Relaxed surfaces of Mn2CoSn3 (Cmmm)

Miller indices refer to the conventional cell with roughly a = 5.3 Å, b = 9.2 Å, c = 4.5 Å. A slab's termination, or an adsorbate's site, needn't be the most stable one. Unless it was free, the lattice is the bulk crystal's, which may come from another functional.

A (001) slab (3 Co, 6 Mn and 9 Sn atoms, net moment 25.2 μB), relaxed in r2SCAN with the first 6 atoms held:
18
Lattice="5.3795 0 0 -2.5371 4.7436 0 0 0 25.6006" pbc="T T F"
Sn 4.066 0.787 11.668
Sn -1.224 3.957 11.668
Co 0 0 13.932
Mn 2.69 0 13.932
Mn -1.269 2.372 13.932
Sn 1.421 2.372 13.932
Sn 4.076 0.781 7.037
Sn -1.234 3.963 7.037
Sn 1.421 2.372 9.302
Co 0 0 9.425
Mn 2.69 0 9.387
Mn -1.269 2.372 9.387
Sn 4.071 0.784 16.201
Sn -1.228 3.959 16.201
Co 0 0 18.308
Mn 2.69 0 18.607
Mn -1.269 2.372 18.607
Sn 1.421 2.372 18.963

A (001) slab (6 Co, 12 Mn and 18 Sn atoms, net moment 49.3 μB), relaxed in r2SCAN:
36
Lattice="5.53 0 0 0 9.229 0 0 0 27.8648" pbc="T T F"
Sn 2.765 5.967 7.185
Sn 0 7.876 7.185
Sn 0 4.655 9.11
Sn 2.765 9.189 9.11
Mn 1.383 2.307 9.194
Mn 4.148 2.307 9.194
Co 2.765 4.636 9.489
Mn 1.383 6.922 9.475
Mn 4.148 6.922 9.475
Co 0 9.207 9.489
Sn 0 1.543 11.624
Sn 2.765 3.072 11.624
Sn 2.765 6.132 11.719
Sn 0 7.711 11.719
Co 0 0 13.932
Sn 2.765 0 13.932
Mn 1.383 2.307 13.882
Mn 4.148 2.307 13.882
Sn 0 4.615 13.932
Co 2.765 4.615 13.932
Mn 1.383 6.922 13.982
Mn 4.148 6.922 13.982
Sn 0 1.518 16.146
Sn 2.765 3.097 16.146
Sn 2.765 6.157 16.241
Sn 0 7.686 16.241
Co 0 0.022 18.376
Mn 1.383 2.307 18.39
Mn 4.148 2.307 18.39
Co 2.765 4.593 18.376
Mn 1.383 6.922 18.671
Mn 4.148 6.922 18.671
Sn 2.765 0.04 18.755
Sn 0 4.575 18.755
Sn 0 1.353 20.68
Sn 2.765 3.262 20.68

A (110) slab (6 Co, 12 Mn and 18 Sn atoms, net moment 49.1 μB), relaxed in r2SCAN:
36
Lattice="5.3795 0 0 0 9.0565 0 0 0 28.5109" pbc="T T F"
Sn 1.362 0 7.176
Mn 4.096 0 7.249
Sn 4.084 2.339 8.536
Sn 4.084 6.718 8.536
Mn 2.674 4.528 9.48
Mn 2.682 0 9.555
Co 5.324 0 9.58
Co 5.283 4.528 9.687
Sn 1.26 2.266 10.216
Sn 1.26 6.79 10.216
Mn 1.242 0 11.881
Sn 3.944 0 11.887
Mn 1.208 4.528 11.888
Sn 3.896 4.528 11.936
Sn 1.22 2.271 13.454
Sn 1.22 6.786 13.454
Co 2.543 0 14.231
Mn 5.226 0 14.241
Co 2.531 4.528 14.28
Mn 5.228 4.528 14.27
Sn 3.854 2.258 15.057
Sn 3.854 6.799 15.057
Sn 1.178 0 16.574
Mn 3.867 0 16.623
Sn 1.131 4.528 16.624
Mn 3.832 4.528 16.63
Sn 3.814 2.262 18.294
Sn 3.814 6.794 18.294
Co 5.171 0 18.824
Co 5.129 4.528 18.931
Mn 2.4 0 19.031
Mn 2.392 4.528 18.956
Sn 0.99 2.189 19.975
Sn 0.99 6.867 19.975
Mn 0.979 4.528 21.262
Sn 3.712 4.528 21.335

A (010) slab (6 Co, 12 Mn and 18 Sn atoms, net moment 50.1 μB), relaxed in r2SCAN:
36
Lattice="5.53 0 0 0 9.0565 0 0 0 28.1235" pbc="T T F"
Sn 2.765 0 7.055
Co 0 0 7.387
Sn 0 2.311 8.501
Sn 0 6.746 8.501
Mn 1.388 0 9.441
Mn 4.142 0 9.441
Mn 1.356 4.528 9.462
Mn 4.174 4.528 9.462
Sn 2.765 2.267 10.157
Sn 2.765 6.79 10.157
Sn 0 0 11.739
Co 2.765 0 11.765
Sn 0 4.528 11.794
Co 2.765 4.528 11.768
Sn 2.765 2.273 13.26
Sn 2.765 6.783 13.26
Mn 1.383 0 14.033
Mn 4.147 0 14.033
Mn 1.382 4.528 14.09
Mn 4.148 4.528 14.09
Sn 0 2.255 14.864
Sn 0 6.801 14.864
Sn 2.765 0 16.33
Co 0 0 16.355
Co 0 4.528 16.358
Sn 2.765 4.528 16.385
Sn 0 2.262 17.966
Sn 0 6.795 17.966
Mn 1.409 0 18.662
Mn 4.121 0 18.662
Mn 1.377 4.528 18.683
Mn 4.153 4.528 18.683
Sn 2.765 2.217 19.623
Sn 2.765 6.839 19.623
Co 2.765 4.528 20.737
Sn 0 4.528 21.068

A (041) slab (5 Co, 10 Mn and 15 Sn atoms, net moment 43.2 μB), relaxed in r2SCAN:
30
Lattice="5.53 0 0 -2.765 10.1643 0 0 0 23.1759" pbc="T T F"
Sn 2.766 8.727 7.088
Sn -0.001 6.299 7.435
Mn 1.364 0.989 7.502
Mn 4.167 0.989 7.501
Sn 2.765 3.478 7.607
Co 2.764 6.159 7.676
Sn 0 2.753 9.13
Sn 0 9.887 9.381
Mn -1.377 5.09 9.522
Mn 1.377 5.091 9.521
Co 0 0.002 9.563
Sn 2.765 7.476 9.9
Sn -0.001 6.723 11.309
Co 0 4.035 11.588
Sn 2.765 4.035 11.588
Mn -1.383 9.117 11.588
Mn 1.383 9.117 11.588
Sn 0.001 1.346 11.867
Sn 2.765 0.593 13.276
Co 0 8.067 13.613
Mn 1.377 2.979 13.654
Mn 4.153 2.979 13.654
Sn 2.765 8.347 13.795
Sn 0 5.317 14.045
Co 2.766 1.91 15.5
Sn 2.765 4.592 15.569
Sn 0.001 1.771 15.741
Mn -1.364 7.081 15.674
Mn 1.363 7.081 15.674
Sn -0.001 9.506 16.088
